Relaxed structures: Pnma SrTa2O6(100) on R3c BiAlO3(11-20)

1 cell of SrTa2O6(100) on 1 of BiAlO3(11-20), with [001] along [1-10-1]; the film is strained by −0.3% and −4.0% in the plane and +2.2% along its normal. The learned potential PET-MAD placed the film on the substrate, for up to three pairs of terminations. DFT then relaxed up to 6 Å on each side of the interface, with the rest of the substrate held and the rest of the film rigid, and the same atoms of each slab alone.

The interface (14 Al, 14 Bi, 90 O, 8 Sr and 16 Ta atoms), relaxed in r2SCAN+rVV10:
142
Lattice="5.3878 0 0 0.0728 7.5934 0 0 0 56" pbc="T T F"
O 4.176 2.322 7.563
O 4.414 5.783 7.726
Bi 5.238 3.905 8.46
Bi 5.234 0.099 8.637
O 3.051 0.223 8.626
Al 3.12 2.039 9.025
Al 3.126 5.962 9.065
O 3.176 4.07 9.17
O 4.565 1.868 10.104
O 1.669 6.189 10.083
O 1.837 2.037 10.28
O 4.433 6.305 10.29
O 0.485 4.061 11.291
Al 0.309 2.127 11.5
Al 0.368 5.93 11.505
Bi 2.72 0.138 11.594
Bi 2.724 3.9 11.59
O 0.496 0.266 11.838
O 1.932 5.84 12.712
O 4.388 2.368 12.824
O 1.702 2.361 12.91
O 4.619 5.865 13.02
O 3.153 0.262 13.994
Bi 0.063 0.044 14.208
Al 3.023 2.116 14.208
Bi 0.099 3.841 14.208
Al 3.06 5.913 14.208
O 3.189 4.058 14.422
O 4.582 2.068 15.397
O 1.712 6.168 15.481
O 4.406 6.168 15.611
O 1.888 2.068 15.695
O 0.495 4.058 16.67
Bi 2.757 0.044 16.884
Al 0.329 2.116 16.884
Bi 2.793 3.841 16.884
Al 0.366 5.913 16.884
O 0.459 0.262 17.098
O 1.925 5.865 18.072
O 4.37 2.372 18.157
O 1.676 2.372 18.286
O 4.619 5.865 18.371
O 3.153 0.262 19.346
Bi 0.063 0.044 19.559
Al 3.023 2.116 19.559
Bi 0.099 3.841 19.559
Al 3.06 5.913 19.559
O 3.189 4.058 19.773
O 4.597 2.074 20.745
O 1.736 6.156 20.858
O 4.426 6.17 20.944
O 1.902 2.071 21.053
O 0.507 4.053 22.076
Al 0.358 2.109 22.213
Al 0.372 5.916 22.217
Bi 2.753 0.031 22.27
Bi 2.792 3.839 22.281
O 0.481 0.255 22.415
O 4.448 2.285 23.544
O 1.908 5.868 23.466
O 1.719 2.35 23.625
O 4.606 5.889 23.677
O 3.1 0.264 24.739
Bi 5.378 0.154 24.809
Bi 0.039 3.915 24.832
Al 2.98 2.189 24.987
O 3.264 4.044 24.966
Al 3.045 5.871 24.972
O 4.511 1.93 26.128
O 4.493 6.22 26.206
O 1.797 5.939 26.346
O 1.802 2.185 26.423
Sr 3.05 0.252 27.447
O 5.358 4.052 27.436
Ta 0.452 5.877 27.727
O 0.572 0.256 27.811
Ta 0.416 2.21 27.754
O 4.145 1.907 28.864
O 4.222 6.201 28.896
O 1.447 5.569 29.344
O 1.382 2.545 29.38
O 2.459 0.26 30.411
Ta 3.075 2.135 30.387
O 3.428 4.048 30.426
Ta 3.112 5.972 30.385
Sr 0.395 4.053 31.397
O 4.485 1.881 31.703
O 4.525 6.212 31.712
O 2.054 2.415 32.211
O 2.086 5.693 32.21
Sr 0.747 0.254 32.434
O 4.072 4.045 33.374
Ta 3.46 2.192 33.532
Ta 3.498 5.907 33.528
O 3.068 0.256 33.564
O 5.228 1.761 34.358
O 5.269 6.334 34.354
O 2.539 2.535 35.16
O 2.57 5.559 35.156
Ta 0.768 2.11 35.985
O 0.411 4.052 35.951
Ta 0.802 5.989 35.981
O 1.342 0.249 36.141
Sr 3.478 4.05 37.078
O 4.744 1.897 37.305
O 4.785 6.212 37.303
O 1.778 2.409 37.831
O 1.813 5.685 37.832
Sr 3.045 0.254 38.055
O 5.18 4.056 38.995
O 0.724 0.252 39.185
Ta 0.368 2.195 39.152
Ta 0.406 5.907 39.151
O 3.984 1.77 39.976
O 4.026 6.339 39.98
O 1.294 2.542 40.778
O 1.326 5.567 40.782
Ta 3.063 2.111 41.605
O 3.453 4.049 41.573
Ta 3.097 5.992 41.604
O 2.45 0.259 41.762
Sr 0.388 4.051 42.7
O 4.471 1.89 42.924
O 4.508 6.204 42.927
O 2.042 2.424 43.461
O 2.075 5.681 43.455
Sr 0.734 0.25 43.669
O 4.077 4.04 44.636
O 3.091 0.254 44.767
Ta 3.426 2.191 44.788
Ta 3.464 5.898 44.784
O 5.258 1.79 45.582
O 5.297 6.29 45.569
O 2.594 2.468 46.436
O 2.621 5.627 46.424
Ta 0.708 2.028 47.227
Ta 0.725 6.051 47.224
O 1.323 0.238 47.568
O 0.886 4.054 47.572
Sr 3.52 4.058 48.185
O 4.785 6.06 48.435
O 4.781 2.065 48.452

The strained slab of Pnma SrTa2O6(100) alone (48 O, 8 Sr and 16 Ta atoms), relaxed in r2SCAN+rVV10:
72
Lattice="5.3878 0 0 0.0728 7.5934 0 0 0 35.84" pbc="T T F"
O 1.731 2.251 7.055
O 1.799 5.828 7.071
Sr 2.974 0.247 7.298
O 0.241 0.252 7.92
O 5.166 4.064 7.91
Ta 0.411 2.282 8.273
Ta 0.464 5.836 8.274
O 3.912 1.836 9.05
O 3.96 6.275 9.062
O 1.251 2.53 9.914
O 1.284 5.593 9.925
Ta 3.082 2.112 10.703
O 3.441 4.05 10.711
Ta 3.118 5.992 10.703
O 2.432 0.262 10.84
Sr 0.388 4.052 11.851
O 4.47 1.875 12.024
O 4.509 6.221 12.029
O 2.049 2.415 12.563
O 2.081 5.693 12.562
Sr 0.742 0.254 12.786
O 4.068 4.045 13.727
O 3.063 0.256 13.917
Ta 3.455 2.192 13.885
Ta 3.493 5.907 13.881
O 5.223 1.761 14.711
O 5.265 6.334 14.707
O 2.535 2.535 15.513
O 2.565 5.559 15.509
Ta 0.763 2.11 16.337
O 0.406 4.052 16.304
Ta 0.798 5.989 16.334
O 1.337 0.249 16.494
Sr 3.473 4.05 17.43
O 4.739 1.897 17.658
O 4.78 6.212 17.656
O 1.774 2.409 18.184
O 1.808 5.685 18.185
Sr 3.041 0.254 18.408
O 5.175 4.056 19.348
O 0.719 0.252 19.538
Ta 0.363 2.195 19.505
Ta 0.401 5.907 19.504
O 3.979 1.77 20.329
O 4.021 6.339 20.333
O 1.29 2.542 21.131
O 1.322 5.567 21.134
O 3.448 4.049 21.925
Ta 3.058 2.111 21.958
Ta 3.092 5.992 21.957
O 2.445 0.259 22.115
Sr 0.383 4.051 23.053
O 4.466 1.89 23.277
O 4.503 6.204 23.28
O 2.038 2.424 23.814
O 2.07 5.681 23.808
Sr 0.729 0.25 24.022
O 4.073 4.04 24.989
O 3.086 0.254 25.12
Ta 3.421 2.191 25.141
Ta 3.459 5.898 25.137
O 5.253 1.79 25.935
O 5.292 6.29 25.921
O 2.59 2.468 26.789
O 2.616 5.627 26.776
Ta 0.703 2.028 27.58
Ta 0.72 6.051 27.577
O 1.318 0.238 27.921
O 0.881 4.054 27.924
Sr 3.515 4.058 28.538
O 4.776 2.065 28.804
O 4.78 6.06 28.788

The interface (14 Al, 14 Bi, 90 O, 8 Sr and 16 Ta atoms), relaxed in r2SCAN+rVV10:
142
Lattice="5.3878 0 0 0.0728 7.5934 0 0 0 56" pbc="T T F"
O 2.088 2.393 7.568
O 1.519 5.845 7.749
O 3.318 0.109 8.423
Bi 0.89 3.89 8.357
Bi 0.171 0.002 8.806
Al 3.016 1.836 8.953
Al 2.897 6.042 9.003
O 2.832 4.226 9.269
O 4.528 1.928 9.947
O 4.516 6.167 10.071
O 1.822 1.906 10.321
O 1.698 6.447 10.277
O 0.555 4.067 11.265
Al 0.255 2.152 11.438
Al 0.34 5.932 11.521
Bi 2.764 3.925 11.57
Bi 2.682 0.223 11.706
O 0.401 0.295 11.872
O 4.4 2.397 12.813
O 1.914 5.855 12.761
O 1.726 2.326 12.913
O 4.619 5.865 13.04
O 3.153 0.262 14.014
Bi 0.063 0.044 14.228
Al 3.023 2.116 14.228
Bi 0.099 3.841 14.228
Al 3.06 5.913 14.228
O 3.189 4.058 14.442
O 4.582 2.068 15.417
O 1.712 6.168 15.501
O 4.406 6.168 15.631
O 1.888 2.068 15.715
O 0.495 4.058 16.69
Bi 2.757 0.044 16.904
Al 0.329 2.116 16.904
Bi 2.793 3.841 16.904
Al 0.366 5.913 16.904
O 0.459 0.262 17.118
O 1.925 5.865 18.093
O 4.37 2.372 18.177
O 1.676 2.372 18.306
O 4.619 5.865 18.391
O 3.153 0.262 19.366
Bi 0.063 0.044 19.58
Al 3.023 2.116 19.58
Bi 0.099 3.841 19.58
Al 3.06 5.913 19.58
O 3.189 4.058 19.794
O 4.567 2.073 20.806
O 1.707 6.162 20.84
O 1.856 2.075 21.021
O 4.421 6.17 20.987
O 0.496 4.056 22.128
Al 0.372 2.105 22.245
Al 0.389 5.931 22.247
Bi 2.768 0.071 22.271
Bi 2.809 3.864 22.288
O 0.52 0.249 22.486
O 1.981 5.828 23.39
O 1.798 2.347 23.553
O 4.537 2.159 23.684
O 4.664 5.949 23.767
O 3.044 0.241 24.709
Bi 5.323 0.198 24.843
Bi 0.179 3.957 24.841
Al 2.953 2.118 24.997
O 3.31 4.049 24.959
Al 2.994 5.937 24.982
O 1.543 5.725 26.104
O 1.558 2.372 26.175
O 4.26 1.967 26.382
O 4.255 6.157 26.415
Sr 2.966 4.045 27.434
O 0.769 0.241 27.586
O 5.416 4.048 27.637
Ta 0.292 2.061 27.734
Ta 0.305 6.015 27.717
O 1.847 2.481 28.911
O 1.886 5.627 28.895
O 4.63 1.798 29.341
O 4.676 6.285 29.343
O 2.614 0.255 30.384
Ta 2.975 2.177 30.39
O 3.589 4.043 30.441
Ta 3.012 5.922 30.379
Sr 0.265 0.25 31.371
O 1.555 2.412 31.707
O 1.591 5.692 31.704
O 3.99 1.888 32.203
O 4.031 6.204 32.202
Sr 5.297 4.049 32.425
O 1.971 0.258 33.367
Ta 2.584 2.111 33.524
Ta 2.618 5.989 33.52
O 2.976 4.048 33.556
O 0.847 5.563 34.346
O 0.816 2.542 34.35
O 3.547 6.337 35.148
O 3.504 1.768 35.152
O 0.245 0.251 35.943
Ta 5.276 2.193 35.977
Ta 5.314 5.907 35.973
O 4.701 4.054 36.133
Sr 2.566 0.253 37.07
O 1.3 2.406 37.297
O 1.332 5.685 37.295
O 4.265 1.894 37.823
O 4.303 6.211 37.825
Sr 2.998 4.049 38.047
O 0.864 0.247 38.987
Ta 0.288 2.108 39.144
Ta 0.323 5.99 39.143
O 5.32 4.051 39.178
O 2.06 2.533 39.968
O 2.091 5.558 39.972
O 4.749 1.762 40.77
O 4.79 6.33 40.774
O 2.59 0.254 41.565
Ta 2.98 2.192 41.597
Ta 3.019 5.905 41.596
O 3.594 4.044 41.754
Sr 0.268 0.253 42.692
O 1.573 2.413 42.916
O 1.609 5.693 42.919
O 4.042 6.215 43.447
O 4.001 1.879 43.453
Sr 5.31 4.053 43.661
O 1.966 0.263 44.628
Ta 2.618 2.112 44.78
O 2.953 4.049 44.759
Ta 2.653 5.999 44.776
O 0.786 2.513 45.574
O 0.819 5.607 45.561
O 3.449 1.835 46.428
O 3.496 6.27 46.416
Ta 5.336 2.275 47.219
Ta 5.392 5.845 47.216
O 5.158 0.249 47.564
O 4.721 4.065 47.56
Sr 2.523 0.246 48.177
O 1.263 2.238 48.444
O 1.332 5.837 48.427

The interface (14 Al, 14 Bi, 90 O, 8 Sr and 16 Ta atoms), relaxed in r2SCAN+rVV10:
142
Lattice="5.3878 0 0 0.0728 7.5934 0 0 0 56" pbc="T T F"
O 4.513 5.861 7.568
O 1.227 2.212 7.723
O 3.182 0.384 8.44
Bi 5.332 0.047 8.469
Bi 0.197 3.829 8.688
Al 2.711 2.104 8.762
O 3.005 3.985 8.783
Al 3.206 5.832 8.808
O 4.566 2.132 9.802
O 1.723 6.189 9.848
O 4.385 6.183 10.166
O 1.884 2.035 10.349
O 0.515 4.073 11.115
Bi 2.764 0.033 11.362
Al 0.294 2.102 11.353
Bi 2.787 3.825 11.433
Al 0.363 5.932 11.364
O 0.445 0.254 11.611
O 1.926 5.852 12.542
O 4.35 2.374 12.631
O 1.647 2.416 12.829
O 4.619 5.865 12.868
O 3.153 0.262 13.843
Bi 0.063 0.044 14.057
Al 3.023 2.116 14.057
Bi 0.099 3.841 14.057
Al 3.06 5.913 14.057
O 3.189 4.058 14.271
O 4.582 2.068 15.245
O 1.712 6.168 15.33
O 1.888 2.068 15.544
O 4.406 6.168 15.459
O 0.495 4.058 16.518
Bi 2.757 0.044 16.732
Al 0.329 2.116 16.732
Bi 2.793 3.841 16.732
Al 0.366 5.913 16.732
O 0.459 0.262 16.946
O 1.925 5.865 17.921
O 4.37 2.372 18.005
O 1.676 2.372 18.135
O 4.619 5.865 18.219
O 3.153 0.262 19.194
Bi 0.063 0.044 19.408
Al 3.023 2.116 19.408
Bi 0.099 3.841 19.408
Al 3.06 5.913 19.408
O 3.189 4.058 19.622
O 4.594 2.08 20.588
O 1.746 6.131 20.724
O 4.43 6.17 20.769
O 1.9 2.118 20.909
O 0.462 4.044 21.949
Al 0.346 2.095 22.066
Bi 2.782 3.771 22.121
Al 0.373 5.924 22.052
Bi 2.9 7.487 22.19
O 0.464 0.28 22.252
O 1.837 5.917 23.34
O 4.303 2.274 23.373
O 4.559 5.995 23.428
O 1.684 2.343 23.538
Bi 5.301 0.116 24.606
Bi 5.394 3.941 24.601
O 3.077 0.173 24.735
Al 3.004 2.104 24.857
O 3.163 4.214 24.994
Al 2.525 5.962 25.086
O 0.65 5.914 25.712
O 4.658 2.304 26.034
O 2.005 2.046 26.329
O 2.721 6.124 26.911
O 0.178 0.18 27.495
Sr 3.407 3.901 27.497
O 0.866 4.064 27.599
Ta 0.696 2.006 27.661
Ta 0.985 6.019 27.78
O 4.585 2.392 28.916
O 4.637 5.632 28.867
O 1.831 1.812 29.209
O 1.823 6.31 29.463
O 3.784 0.216 30.409
Ta 3.456 2.118 30.389
O 2.893 4.015 30.411
Ta 3.559 5.867 30.362
Sr 0.762 0.207 31.405
O 4.886 2.378 31.699
O 4.936 5.648 31.711
O 2.455 1.863 32.206
O 2.496 6.179 32.208
Sr 1.189 4.017 32.43
O 4.441 0.215 33.371
Ta 3.867 2.078 33.525
Ta 3.902 5.956 33.529
O 3.51 4.019 33.561
O 0.251 2.504 34.351
O 0.282 5.525 34.355
O 2.939 1.73 35.153
O 2.981 6.299 35.157
O 0.78 0.222 35.948
Ta 1.172 2.16 35.978
Ta 1.21 5.874 35.981
O 1.784 4.012 36.138
Sr 3.847 0.221 37.075
O 5.154 2.382 37.3
O 5.186 5.66 37.302
O 2.182 1.855 37.829
O 2.22 6.173 37.828
Sr 3.487 4.018 38.052
O 0.161 0.226 38.992
Ta 0.775 2.077 39.148
Ta 0.81 5.958 39.149
O 1.166 4.016 39.182
O 4.395 2.509 39.977
O 4.426 5.534 39.973
O 1.696 1.737 40.778
O 1.736 6.305 40.775
O 3.822 0.219 41.569
Ta 3.466 2.162 41.601
Ta 3.505 5.875 41.602
O 2.892 4.023 41.759
Sr 0.757 0.221 42.697
O 4.877 2.374 42.924
O 4.912 5.654 42.921
O 2.444 1.852 43.452
O 2.484 6.187 43.458
Sr 1.175 4.013 43.666
O 4.446 0.21 44.633
Ta 3.833 2.068 44.781
O 3.533 4.017 44.764
Ta 3.868 5.955 44.785
O 0.278 2.46 45.565
O 0.312 5.554 45.579
O 2.99 1.797 46.42
O 3.036 6.232 46.433
Ta 1.094 2.221 47.221
Ta 1.15 5.792 47.224
O 1.255 0.224 47.568
O 1.764 4.002 47.565
Sr 3.889 0.228 48.182
O 5.154 2.23 48.432
O 5.223 5.829 48.448
